Relaxed structures: amorphous Zr68Nb22B10

A learned potential made each cell by melting and quenching, and DFT then relaxed it at 0 K.

A cell of the glass, with its volume free (10 B, 22 Nb and 68 Zr atoms), relaxed in r2SCAN:
100
Lattice="12.6908 0 0 0 12.6908 0 0 0 12.6908" pbc="T T T"
Zr 9.676 4.716 0.019
Zr 6.867 11.126 0.026
Nb 2.597 7.59 0.129
Zr 9.515 8.819 0.223
Zr 10.683 11.711 0.179
Zr 5.729 8.33 0.825
Zr 5.208 2.788 1.01
Zr 3.759 0.085 1.054
B 6.393 0.555 1.252
Zr 10.795 1.861 1.394
B 1.285 5.955 1.37
Nb 1.232 1.671 1.526
Nb 2.494 3.929 1.471
Zr 7.089 5.599 1.691
Zr 12.104 4.49 1.837
Zr 3.075 9.599 1.931
Nb 7.792 2.711 2.118
Zr 0.683 11.593 2.116
Zr 8.576 12.45 2.333
B 9.608 4.283 2.517
Zr 3.441 6.394 2.589
Zr 9.99 6.806 2.629
Zr 0.495 7.88 2.555
Zr 10.942 9.847 2.622
Zr 7.996 9.36 2.909
Zr 5.667 11.124 2.933
Nb 5.702 1.219 3.554
Nb 3.237 2.699 3.808
Zr 5.84 7.594 3.841
Zr 5.325 4.236 3.924
Nb 1.168 5.26 3.902
Zr 2.526 -0.001 4.09
Zr 0.405 2.608 4.099
Zr 11.541 12.658 4.188
Zr 9.655 2.349 4.323
Zr 8.098 4.902 4.414
Nb 0.372 10.21 4.743
Zr 3.624 9.887 4.832
Nb 7.83 12.367 4.871
Zr 11.191 5.059 4.987
Nb 11.618 7.825 5.123
Zr 2.008 7.713 5.297
Zr 9.882 10.379 5.329
Zr 8.458 7.506 5.621
Zr 6.789 9.774 5.96
Zr 6.882 2.14 6.141
Zr 3.084 4.96 6.097
B 0.816 3.94 6.217
Zr 4.936 12.205 6.166
Zr 0.978 1.304 6.635
Zr 4.926 7.388 6.558
Zr 3.958 2.216 6.705
Nb 1.955 11.359 6.769
Zr 9.896 0.851 7.043
Nb 8.941 3.801 6.982
Zr 6.385 4.952 7.239
Nb 0.486 5.879 7.431
Zr 11.519 3.285 7.488
Zr 11.741 11.487 7.539
Nb 7.763 12.046 7.486
B 2.348 7.263 7.618
Zr 0.188 8.794 7.563
Zr 10.278 6.354 7.685
Zr 9.439 9.45 8.039
Zr 3.442 9.374 8.105
B 5.6 0.802 8.275
Zr 1.663 3.446 8.717
Zr 7.171 7.534 8.678
Zr 3.764 5.832 8.939
Zr 3.218 0.338 8.997
Zr 7.697 1.824 9.117
Zr 5.953 10.956 9.102
B 11.977 7.22 9.313
Zr 5.052 3.198 9.414
Zr 12.389 0.942 9.503
Nb 1.344 10.958 9.533
Nb 8.388 4.846 9.625
Nb 11.76 4.982 10.048
B 6.091 5.569 10.042
Zr 1.509 7.739 10.093
Zr 9.481 12.102 10.082
Zr 11.561 9.698 10.238
Nb 10.023 2.773 10.309
Zr 9.828 7.183 10.478
Zr 5.007 7.993 10.555
Nb 7.85 9.424 10.675
Zr 5.522 0.684 11.138
B 3.212 12.666 11.362
Zr 3.712 10.436 11.483
B 10.964 1.036 11.561
Zr 2.89 2.328 11.562
Nb 7.027 3.783 11.611
Zr 1.726 5.086 11.625
Nb 7.418 6.717 11.77
Nb 12.476 2.921 11.909
Zr 0.843 12.671 11.951
Zr 4.737 5.439 12.176
Zr 8.416 1.225 12.335
Zr 12.127 6.896 12.408
Zr 0.656 9.702 12.627

A cell of the glass, with its volume free (10 B, 22 Nb and 68 Zr atoms), relaxed in r2SCAN:
100
Lattice="12.7048 0 0 0 12.7048 0 0 0 12.7048" pbc="T T T"
Zr 2.29 5.164 0.006
B 9.399 0.215 0.061
Zr 2.005 11.368 0.061
Zr 2.913 2.051 0.398
Zr 4.864 7.456 0.437
Zr 11.761 0.26 0.547
Nb 9.427 2.433 0.776
Nb 6.027 2.177 0.9
Zr 2.082 8.205 0.882
B 10.436 4.404 1.178
B 3.903 9.849 1.245
Zr 7.488 4.666 1.369
Zr 12.468 5.867 1.431
Nb 6.379 9.963 1.528
Nb 7.375 7.591 1.678
B 0.064 10.936 1.829
Zr 4.493 12.3 1.777
Zr 4.516 4.658 1.851
Zr 9.802 10.733 1.915
Zr 7.79 0.292 2.17
B 9.508 8.417 2.353
Zr 12.04 8.581 2.39
Zr 0.955 0.543 2.585
B 4.015 2.32 2.561
Zr 1.752 3.578 2.828
Zr 9.695 6.118 2.781
Zr 11.619 3.193 2.856
Zr 2.219 10.426 3.183
Zr 2.473 6.35 3.341
Zr 4.755 8.58 3.341
Zr 10.442 0.896 3.651
Nb 5.979 1.988 3.72
Zr 8.534 3.482 3.772
Nb 7.95 8.872 4.057
Nb 12.19 11.122 4.119
Zr 6.285 6.044 4.169
Nb 11.959 5.659 4.335
Zr 3.281 0.757 4.425
Zr 5.952 11.571 4.381
Nb 10.581 8.531 4.63
Zr 4.016 3.886 4.829
Zr 0.877 8.045 5.04
Nb 0.416 1.935 5.106
Nb 9.248 11.09 5.109
B 1.171 10.276 5.534
Zr 8.19 1.117 5.722
Zr 3.55 9.825 5.784
Zr 8.878 6.292 5.881
Zr 10.575 3.399 5.975
Zr 1.218 4.744 6.029
Zr 6.317 8.636 6.173
Nb 10.913 0.221 6.302
Nb 5.291 1.687 6.289
Zr 3.923 6.82 6.273
Zr 7.117 3.98 6.482
Zr 1.365 12.249 6.7
Zr 11.791 10.193 6.933
Zr 11.656 6.944 7.045
Nb 7.09 11.36 7.043
Zr 2.469 2.317 7.324
Zr 9.134 8.894 7.323
Zr 4.422 12.071 7.351
Nb 1.633 9.446 7.804
Zr 12.331 1.614 8.142
Zr 4.517 4.31 8.132
Nb 9.448 2.367 8.344
Nb 6.833 1.519 8.357
Zr 1.653 6.459 8.41
Zr 6.506 6.76 8.416
Zr 4.619 9.143 8.745
Zr 9.319 12.033 8.66
Zr 11.736 4.403 8.947
Zr 9.298 6.428 9.099
Nb 4.249 1.611 9.467
Zr 7.495 4.081 9.572
Zr 11.358 8.705 9.622
Zr 12.59 11.494 9.733
Zr 2.898 11.58 9.665
Nb 6.189 11.719 9.666
Zr 2.066 3.902 10.013
Nb 7.535 9.286 9.968
Zr 3.89 6.512 10.419
Zr 1.856 8.92 10.628
Zr 1.287 1.19 10.744
Zr 10.762 1.601 10.804
B 5.736 8.118 10.806
Zr 7.794 1.384 11.061
Zr 12.685 6.354 11.068
Zr 10.078 11.08 11.32
Zr 5.098 3.707 11.475
Zr 7.132 6.3 11.502
Zr 9.803 4.791 11.625
Nb 4.701 10.023 11.73
Nb 4.828 0.261 11.757
B 7.592 3.604 12
B 6.807 8.722 12.137
Zr 7.421 11.331 12.261
Zr 12.258 9.46 12.431
Zr 12.457 3.384 12.518
Zr 9.395 8.301 12.475

A cell of the glass, with its volume free (10 B, 22 Nb and 68 Zr atoms), relaxed in r2SCAN:
100
Lattice="12.7043 0 0 0 12.7043 0 0 0 12.7043" pbc="T T T"
Zr 9.75 11.983 0.237
Zr 4.79 0.06 0.308
Nb 6.029 7.508 0.443
Nb 0.507 8.301 0.47
Zr 10.894 6.776 0.813
Zr 0.058 2.552 0.953
Zr 6.966 2.613 1.061
Zr 8.191 5.669 1.114
Zr 3.231 2.701 1.177
Zr 12.647 12.037 1.188
Zr 3.557 7.324 1.298
B 1.675 0.876 1.393
Zr 8.271 8.998 1.421
Zr 1.326 5.32 1.809
Zr 11.182 9.507 1.914
Zr 5.213 9.84 1.995
Zr 7.136 12.433 2.025
Zr 5.254 4.71 2.064
Zr 3.094 12.169 2.547
Zr 10.052 1.315 2.585
Zr 11.067 4.349 2.834
Zr 2.06 9.232 2.995
B 11.307 11.996 3.111
Nb 5.273 1.798 3.342
Zr 6.329 6.896 3.589
Zr 9.702 7.1 3.591
Zr 9.109 11.067 3.583
Zr 8.189 4.013 3.687
Nb 0.037 7.311 3.685
Zr 0.431 0.853 3.835
Zr 3.314 6.056 4.04
Zr 2.77 2.909 4.149
B 3.552 0.683 4.453
Nb 7.239 9.242 4.463
Zr 12.401 10.315 4.464
Zr 5.492 11.781 4.585
Zr 7.732 1.187 5.043
Zr 0.221 4.527 5.112
Nb 5.669 3.894 5.161
B 10.113 4.885 5.249
Zr 4.134 8.84 5.192
Zr 10.623 2.46 5.399
Nb 10.779 12.328 5.405
Zr 2.467 11.644 5.612
Nb 9.883 8.997 5.739
Nb 8.429 6.352 5.927
Nb 11.433 6.865 6.036
Zr 1.876 6.673 6.36
Nb 5.268 6.098 6.506
Zr 4.411 1.414 6.559
Nb 8.146 3.591 6.674
Nb 3.178 4.094 6.741
Zr 8.3 11.064 6.746
Zr 0.78 2.099 6.875
Nb 6.671 8.402 6.884
Zr 0.921 9.23 6.965
Zr 5.069 11.059 7.314
Nb 0.064 12.048 7.284
Zr 10.825 4.484 7.73
Nb 11.003 10.206 8.116
Zr 7.043 0.739 8.182
Zr 10.476 0.873 8.189
Nb 9.059 8.267 8.387
Zr 3.463 8.677 8.41
Zr 5.747 3.64 8.497
Nb 7.955 5.653 8.455
Nb 0.823 4.841 8.699
B 1.563 7.224 8.686
Zr 11.82 7.285 8.914
Zr 2.246 11.751 8.876
Nb 3.296 5.438 8.994
B 0.55 0.819 9.137
Zr 2.629 2.269 9.118
Zr 5.668 6.979 9.358
Zr 6.717 10.098 9.361
Zr 8.918 2.851 9.639
Zr 9.02 11.595 9.933
Zr 0.734 9.41 10.126
Zr 4.755 12.41 10.116
Zr 12.111 2.534 10.322
Zr 11.952 12.011 10.563
Zr 9.976 5.644 10.726
B 10.153 0.979 11.009
Zr 2.039 7.019 11.068
Zr 7.883 7.794 11.149
Zr 4.866 2.47 11.241
Zr 7.206 4.634 11.274
B 12.181 7.423 11.293
Zr 4.545 9.201 11.263
Zr 7.439 0.836 11.426
Zr 10.543 9.216 11.353
Nb 1.978 3.957 11.529
Zr 1.846 0.783 11.639
Zr 12.426 5.09 11.819
Zr 4.486 5.332 11.779
Nb 6.901 10.658 12.226
B 11.414 1.036 12.258
B 12.453 10.289 12.273
Zr 9.815 2.971 12.606
Zr 2.3 10.521 12.603

A cell of the glass, with its volume free (10 B, 22 Nb and 68 Zr atoms), relaxed in r2SCAN:
100
Lattice="12.6794 0 0 0 12.6794 0 0 0 12.6794" pbc="T T T"
Zr 12.063 1.886 0.219
Nb 12.235 11.327 0.427
B 1.754 10.437 0.737
Zr 7.802 11.706 0.742
Zr 9.304 3.44 0.779
Zr 0.218 4.939 0.761
Zr 8.274 8.378 0.875
B 5.73 1.16 1.083
Zr 5.112 7.001 1.063
Nb 5.972 3.671 1.261
Zr 3.209 4.385 1.338
Nb 5.847 9.791 1.343
Zr 3.628 12.353 1.441
Nb 10.509 10.055 1.844
Zr 10.36 6.033 1.916
Zr 0.388 8.722 2.024
Zr 1.558 1.802 2.114
Zr 7.801 1.418 2.526
Zr 3.348 9.332 2.548
Zr 7.537 5.985 2.625
Zr 10.764 0.282 2.742
Nb 4.658 2.216 3.014
Zr 2.001 6.403 2.997
Zr 0.952 11.525 3.003
Nb 5.726 11.885 3.055
B 9.252 3.963 3.198
Zr 11.712 3.578 3.375
Zr 8.27 10.84 3.527
Nb 9.338 8.02 3.816
Zr 4.628 5.615 4.014
Zr 6.134 8.455 4.049
Zr 6.992 3.677 4.244
Zr 12.105 6.593 4.224
Nb 2.055 3.548 4.339
Zr 3.154 0.566 4.49
B 3.696 7.898 4.579
Zr 11.469 10.104 4.615
Nb 9.63 5.398 4.968
Zr 1.494 8.757 5.019
Zr 12.567 1.068 5.085
Zr 6.58 0.776 5.31
Zr 9.515 2.324 5.293
Zr 4.263 10.372 5.597
Nb 4.312 3.282 5.885
Zr 7.087 6.289 5.936
Zr 9.637 11.964 5.938
Nb 7.048 10.578 6.147
Zr 1.938 5.66 6.211
Zr 1.552 11.514 6.263
Zr 11.888 3.852 6.528
Zr 9.292 8.491 6.572
Zr 4.134 7.506 6.933
Nb 1.797 2.263 7.032
Nb 7.137 3.454 6.997
Zr 12.06 7.076 6.958
Zr 4.193 0.558 7.34
Nb 8.129 0.971 7.775
Zr 11.336 0.959 7.836
B 9.46 2.885 7.766
Nb 1.511 9.004 7.856
Zr 11.852 10.464 7.859
Zr 9.491 5.401 8.036
Zr 6.56 8.596 8.133
Zr 8.991 10.48 8.67
Nb 6.221 11.747 8.698
Zr 3.353 3.994 8.758
Zr 6.144 5.512 8.77
Zr 1.553 12.274 8.882
Zr 0.284 4.978 8.98
Zr 3.893 10.212 8.976
B 3.07 1.503 9.436
Zr 5.698 2.081 9.41
Zr 2.312 7.104 9.493
Zr 11.5 7.911 9.488
Nb 8.086 3.599 9.715
B 4.07 0.135 9.754
Zr 0.847 2.293 10.133
Zr 10.433 2.548 10.103
Zr 8.705 7.501 10.241
Zr 8.375 0.144 10.431
Nb 11.751 12.444 10.454
Zr 5.079 7.505 10.749
Zr 0.824 9.706 10.933
Zr 6.939 9.834 11.023
Zr 10.77 5.214 11.123
B 0.362 6.519 11.079
Nb 2.024 4.748 11.261
Nb 4.858 4.676 11.341
Zr 10.105 10.231 11.376
Zr 5.456 12.339 11.684
Zr 1.965 12.572 11.812
Zr 3.89 2.169 11.973
Nb 7.133 2.139 12.095
Zr 7.368 5.517 12.064
Zr 3.695 9.875 12.101
B 9.39 6.508 12.495
Zr 11.408 7.854 12.452
Nb 9.911 0.533 12.594
B 1.603 2.83 12.562
Zr 2.254 7.249 12.64

A cell of the glass, with its volume free (10 B, 22 Nb and 68 Zr atoms), relaxed in r2SCAN:
100
Lattice="12.6886 0 0 0 12.6886 0 0 0 12.6886" pbc="T T T"
B 3.471 10.063 0.222
Nb 8.511 12.584 0.331
Zr 8.818 3.687 0.573
Zr 11.894 4.012 0.636
Zr 11.737 8.798 0.57
Nb 5.604 0.772 1.111
Zr 2.292 4.796 1.05
Nb 5.912 3.429 1.412
Nb 7.272 6.252 1.372
Nb 5.286 8.814 1.357
Zr 0.979 11.419 1.383
Zr 2.233 8.361 1.557
Zr 11.633 1.006 1.915
Zr 2.896 1.512 2.013
Nb 4.669 6.311 1.987
Zr 10.263 11.132 2.236
Zr 4.03 11.282 2.286
Zr 12.301 6.355 2.362
Nb 9.342 8.159 2.388
Zr 7.184 11.011 2.396
Zr 8.392 1.326 2.749
Zr 9.562 5.444 2.98
Zr 0.826 3.631 3.365
Nb 10.645 3.049 3.488
B 12.373 11.63 3.495
Zr 12.169 9.078 3.559
Zr 4.072 3.983 3.711
Nb 2.141 6.287 3.682
Nb 5.407 1.132 3.796
Zr 6.663 7.285 3.929
Zr 7.295 3.819 4.192
Zr 3.962 8.533 4.187
B 10.56 7.331 4.304
Zr 0.968 0.804 4.364
B 4.453 6.222 4.383
Zr 1.958 10.749 4.45
B 8.268 11.783 4.469
B 3.351 1.833 4.565
Zr 9.097 9.468 4.658
Zr 10.367 0.16 4.784
Zr 5.993 10.795 5.037
B 9.181 2.325 5.267
B 9.701 4.038 5.35
Zr 11.952 5.533 5.392
Nb 7.249 0.821 5.627
Zr 8.832 6.3 5.794
Zr 12.03 10.819 5.934
Zr 1.08 8.246 5.967
Zr 11.622 2.463 6.175
Zr 2.075 2.947 6.233
Zr 5.042 2.709 6.28
Zr 3.682 12.638 6.305
Zr 2.836 5.962 6.367
Zr 5.857 5.623 6.519
Zr 7.064 8.609 6.842
B 1.777 10.674 6.894
Nb 8.62 11.13 6.871
Nb 8.005 3.62 7.045
Zr 10.467 8.508 7.09
Zr 3.877 9.388 7.137
Zr 0.739 0.232 7.431
Zr 9.221 1.209 7.701
Nb 10.435 4.502 7.785
Zr 5.979 11.628 8.07
Nb 0.798 4.21 8.181
Zr 12.202 6.656 8.498
Nb 0.384 9.764 8.509
Zr 10.876 11.588 8.744
B 6.589 4.618 8.813
Zr 3.841 4.565 8.941
Zr 6.048 2.161 8.974
Zr 8.52 6.304 9.025
Nb 2.839 11.331 8.982
Zr 5.472 7.012 9.144
Zr 2.361 7.425 9.139
Zr 2.699 1.758 9.186
Zr 11.921 2.062 9.408
Zr 7.703 9.462 9.501
Nb 8.586 3.318 9.89
Zr 8.273 12.396 10.23
Zr 10.771 8.711 10.317
Zr 0.781 12.308 10.444
Nb 4.985 0.237 10.485
Zr 11.067 4.714 10.535
Zr 4.321 9.467 10.573
Nb 1.569 4.494 10.799
Zr 6.421 4.809 11.288
Zr 1.421 9.608 11.42
Zr 10.324 1.662 11.738
Zr 3.75 6.615 11.748
Zr 0.405 6.771 11.67
Zr 6.76 7.778 11.709
Nb 7.02 1.952 11.806
Zr 3.951 2.798 11.922
Zr 11.206 11.512 11.941
Zr 5.989 11.048 12.242
Nb 3.197 12.342 12.173
Zr 0.949 1.899 12.291
Zr 9.708 6.568 12.473
Zr 8.772 9.734 12.558

A cell of the glass, with its volume free (10 B, 22 Nb and 68 Zr atoms), relaxed in r2SCAN:
100
Lattice="12.7188 0 0 0 12.7188 0 0 0 12.7188" pbc="T T T"
Nb 9.402 2.864 0.04
Nb 3.185 4.161 0.136
Zr 9.119 8.967 0.107
Zr 8.775 12.229 0.097
Zr 0.172 4.429 0.202
Zr 4.066 9.36 0.738
Zr 11.869 0.765 0.822
Nb 4.64 2.13 0.882
Nb 6.73 7.444 0.963
Zr 5.968 12.33 1.465
Nb 2.968 12.521 1.505
Nb 7.566 2.121 1.786
Zr 4.61 5.882 1.96
Zr 11.623 6.595 2.02
Zr 11.328 10.414 1.962
Zr 8.221 5.167 2.059
B 3.157 7.801 2.302
Zr 1.193 9.027 2.326
Zr 1.548 2.479 2.406
B 3.71 3.6 2.45
Zr 10.917 3.62 2.451
Zr 1.705 5.635 2.517
Zr 6.627 9.639 2.462
B 4.73 8.199 2.902
Nb 9.883 1.146 2.991
Zr 9.27 8.107 3.072
Zr 8.749 11.485 3.108
Nb 1.036 12.337 3.183
B 12.195 1.66 3.568
Zr 6.038 3.788 3.633
Zr 3.56 10.397 3.553
Zr 4.113 1.322 3.776
B 8.698 3.338 3.803
Zr 6.56 6.835 4.121
Nb 5.926 11.84 4.324
B 10.433 10.045 4.438
Nb 11.56 12.145 4.429
Zr 11.988 7.701 4.455
Zr 2.916 7.388 4.636
Zr 3.182 4.152 4.692
Zr 9.75 5.551 4.709
Zr 0.081 4.415 4.826
Zr 7.506 1.488 4.87
Nb 8.136 9.76 5.202
Zr 0.82 9.978 5.268
Zr 1.247 1.578 5.528
Zr 10.501 2.466 5.494
Zr 5.283 9.206 5.71
Zr 7.683 4.312 6.243
Zr 9.569 12.305 6.319
Zr 3.396 11.992 6.394
Nb 7.832 7.565 6.512
Zr 4.856 6.039 6.588
Zr 4.798 2.352 6.781
Zr 6.57 11.967 6.849
Zr 0.818 6.844 6.902
Zr 10.675 9.039 6.871
Zr 0.116 12 7.318
Zr 1.887 3.982 7.425
Zr 11.259 4.985 7.372
Zr 2.871 9.02 7.439
B 8.549 10.381 7.441
B 6.953 9.619 7.458
Zr 7.819 1.84 8.131
Zr 11.982 2.132 8.233
B 11.574 7.243 8.31
Zr 8.983 6.309 8.415
Nb 2.172 1.268 8.617
Nb 5.798 7.755 8.687
Nb 5.127 10.326 8.825
Nb 5.04 0.297 8.917
Zr 10.512 11.246 8.97
Zr 6.082 4.751 9.146
Zr 3.162 6.34 9.215
Zr 0.198 9.21 9.31
Zr 8.306 9.149 9.445
Zr 2.309 11.419 9.418
Nb 7.649 11.861 9.6
Zr 12.592 5.96 10.042
Zr 9.082 3.907 10.052
Zr 4.394 2.546 10.337
Zr 1.734 3.749 10.296
Nb 10.545 7.94 10.268
Nb 0.026 0.11 10.379
Zr 9.913 1.011 10.425
Zr 3.093 9.015 10.651
B 4.202 4.844 10.883
Nb 11.768 2.904 11.07
Zr 7.674 6.684 11.05
Zr 7.052 1.518 11.348
Nb 4.953 6.905 11.494
Zr 4.382 12.163 11.613
Zr 6.371 9.797 11.704
Nb 11.112 10.856 11.682
Zr 1.877 1.459 12.058
Zr 12.248 8.276 12.342
Zr 6.377 4.282 12.364
Zr 10.092 5.821 12.388
Zr 2.251 6.83 12.532
Zr 1.132 10.985 12.572
